Relaxed crystal structures

Ta6Bi2O (P-4m2), relaxed in r2SCAN+rVV10:
{"group": "P-4m2", "cell": {"a": 5.364, "c": 5.573}, "sites": [["Ta", "4j", 0.2521, 0, 0.2919], ["Ta", "1b", 0.5, 0.5, 0], ["Ta", "1c", 0.5, 0.5, 0.5], ["Bi", "2g", 0, 0.5, 0.2277], ["O", "1a", 0, 0, 0]]}

Nb6Bi2O (P-4m2), relaxed in r2SCAN+rVV10:
{"group": "P-4m2", "cell": {"a": 5.378, "c": 5.581}, "sites": [["Nb", "4j", 0.2536, 0, 0.2853], ["Nb", "1b", 0.5, 0.5, 0], ["Nb", "1c", 0.5, 0.5, 0.5], ["Bi", "2g", 0, 0.5, 0.2356], ["O", "1a", 0, 0, 0]]}

Ta5BiO (P4/mmm), relaxed in r2SCAN+rVV10:
{"group": "P4/mmm", "cell": {"a": 3.435, "c": 10.182}, "sites": [["Bi", "1a", 0, 0, 0], ["Ta", "2h", 0.5, 0.5, 0.1742], ["Ta", "2g", 0, 0, 0.3036], ["Ta", "1d", 0.5, 0.5, 0.5], ["O", "1b", 0, 0, 0.5]]}

Y4Ta16Bi4Sb5O4 (Cmmm), relaxed in r2SCAN+rVV10:
{"group": "Cmmm", "cell": {"a": 5.267, "b": 46.779, "c": 5.266}, "sites": [["Ta", "4g", 0.2497, 0, 0], ["Sb", "2d", 0, 0, 0.5], ["Ta", "4j", 0, 0.4715, 0.5], ["Ta", "8n", 0, 0.0563, 0.2517], ["Sb", "4i", 0, 0.4447, 0], ["Ta", "4j", 0, 0.4145, 0.5], ["Ta", "8p", 0.2532, 0.1106, 0], ["Sb", "4j", 0, 0.1127, 0.5], ["Ta", "4j", 0, 0.357, 0.5], ["Bi", "4i", 0, 0.3292, 0], ["Bi", "4j", 0, 0.1813, 0.5], ["Y", "4i", 0, 0.2255, 0], ["Y", "4j", 0, 0.275, 0.5], ["O", "8m", 0.25, 0.25, 0.2493]]}

Y4Ta20Bi4Sb7O4 (C2/m), relaxed in r2SCAN+rVV10:
{"group": "C2/m", "cell": {"a": 54.184, "b": 5.341, "c": 5.249, "beta": 90.98}, "sites": [["Ta", "4i", 0, 0, 0.2486], ["Sb", "2b", 0, 0.5, 0], ["Ta", "4i", 0.5244, 0, 0.5046], ["Ta", "8j", 0.0483, 0.2496, 0.0082], ["Sb", "4i", 0.0478, 0, 0.5083], ["Ta", "4i", 0.5732, 0, 0.5131], ["Ta", "4i", 0.0954, 0, 0.2641], ["Ta", "4i", 0.0956, 0, 0.767], ["Sb", "4i", 0.596, 0, 0.0176], ["Ta", "4i", 0.6232, 0, 0.5247], ["Ta", "8j", 0.144, 0.2513, 0.0197], ["Sb", "4i", 0.1422, 0, 0.5187], ["Bi", "4i", 0.6792, 0, 0.4675], ["Bi", "4i", 0.1925, 0, 0.9898], ["Y", "4i", 0.7288, 0, 0.9973], ["Y", "4i", 0.2287, 0, 0.4953], ["O", "8j", 0.2502, 0.2499, 0.2508]]}

Y4Ta20Bi4Sb7O4 (P2/m), relaxed in r2SCAN+rVV10:
{"group": "P2/m", "cell": {"a": 27.241, "b": 5.347, "c": 5.238, "beta": 95.7}, "sites": [["Ta", "2m", -0.0001, 0, 0.2484], ["Sb", "1b", 0, 0.5, 0], ["Ta", "2n", 0.0488, 0.5, 0.5252], ["Ta", "4o", 0.0966, 0.2496, 0.0496], ["Sb", "2m", 0.0956, 0, 0.549], ["Ta", "2n", 0.1464, 0.5, 0.5754], ["Ta", "2m", 0.1909, 0, 0.3467], ["Ta", "2m", 0.1909, 0, 0.8493], ["Sb", "2n", 0.1923, 0.5, 0.0992], ["Ta", "2n", 0.2457, 0.5, 0.6273], ["Ta", "4o", 0.2885, 0.2519, 0.1473], ["Sb", "2m", 0.2842, 0, 0.6449], ["Bi", "2n", 0.3571, 0.5, 0.6718], ["Bi", "2m", 0.3856, 0, 0.1912], ["Y", "2n", 0.4566, 0.5, 0.2276], ["Y", "2m", 0.4584, 0, 0.7284], ["O", "2j", 0.5, 0.2547, 0], ["O", "2l", 0.5, 0.2548, 0.5]]}

Y4Ta19Bi4Sb6O4 (P1), relaxed in r2SCAN+rVV10:
{"group": "P1", "cell": {"a": 5.33, "b": 5.33, "c": 25.174, "alpha": 86.66, "beta": 87.24, "gamma": 89.99}, "sites": [["Ta", "1a", 0.5, 0.5, 0], ["Ta", "1a", 0.2363, 0.9847, 0.052], ["Ta", "1a", 0.7387, 0.9844, 0.052], ["Ta", "1a", 0.4751, 0.4672, 0.1044], ["Ta", "1a", 0.9651, 0.7077, 0.1543], ["Ta", "1a", 0.9646, 0.2046, 0.1558], ["Ta", "1a", 0.4524, 0.4389, 0.2105], ["Ta", "1a", 0.1917, 0.9265, 0.2587], ["Ta", "1a", 0.6912, 0.926, 0.2587], ["Ta", "1a", 0.4296, 0.3172, 0.3147], ["Ta", "1a", 0.0108, 0.2625, 0.9479], ["Ta", "1a", 0.0107, 0.7649, 0.948], ["Ta", "1a", 0.5196, 0.5278, 0.8956], ["Ta", "1a", 0.7854, 0.0426, 0.8457], ["Ta", "1a", 0.283, 0.0429, 0.8442], ["Ta", "1a", 0.5447, 0.5582, 0.7895], ["Ta", "1a", 0.0563, 0.322, 0.7413], ["Ta", "1a", 0.0563, 0.8213, 0.7414], ["Ta", "1a", 0.4752, 0.5876, 0.6853], ["Sb", "1a", 0.9882, 0.4832, 0.0513], ["Sb", "1a", 0.4647, 0.9566, 0.1552], ["Sb", "1a", 0.9421, 0.4409, 0.2564], ["Sb", "1a", 0.5091, 0.0141, 0.9486], ["Sb", "1a", 0.0346, 0.5426, 0.8448], ["Sb", "1a", 0.5699, 0.071, 0.7436], ["Bi", "1a", 0.9188, 0.1082, 0.3631], ["Bi", "1a", 0.4176, 0.748, 0.3684], ["Bi", "1a", 0.2908, 0.1009, 0.6368], ["Bi", "1a", 0.9331, 0.6019, 0.6316], ["Y", "1a", 0.8979, 0.6518, 0.455], ["Y", "1a", 0.3998, 0.1511, 0.4546], ["Y", "1a", 0.8795, 0.1266, 0.5451], ["Y", "1a", 0.3787, 0.6248, 0.5453], ["O", "1a", 0.1381, 0.3878, 0.4984], ["O", "1a", 0.6389, 0.388, 0.5], ["O", "1a", 0.1372, 0.8885, 0.5], ["O", "1a", 0.639, 0.8874, 0.5016]]}
